Relaxed crystal structures

Tl2Sr(SeO4)2 (R-3m), relaxed in r2SCAN:
{"group": "R-3m", "cell": {"a": 5.749, "c": 22.287}, "sites": [["Tl", "6c", 0, 0, 0.2017], ["Sr", "3a", 0, 0, 0], ["Se", "6c", 0, 0, 0.3954], ["O", "6c", 0, 0, 0.3216], ["O", "18h", 0.1566, 0.8434, 0.5802]]}

Na2Sr(SO4)2 (R-3m), relaxed in r2SCAN:
{"group": "R-3m", "cell": {"a": 5.282, "c": 19.651}, "sites": [["Na", "6c", 0, 0, 0.2008], ["Sr", "3a", 0, 0, 0], ["S", "6c", 0, 0, 0.4071], ["O", "6c", 0, 0, 0.3316], ["O", "18h", 0.1528, 0.8472, 0.5678]]}

SrLa2Si2O8 (R-3m), relaxed in r2SCAN:
{"group": "R-3m", "cell": {"a": 5.445, "c": 19.508}, "sites": [["La", "6c", 0, 0, 0.2076], ["Sr", "3a", 0, 0, 0], ["Si", "6c", 0, 0, 0.4078], ["O", "6c", 0, 0, 0.3244], ["O", "18h", 0.1628, 0.8372, 0.5638]]}
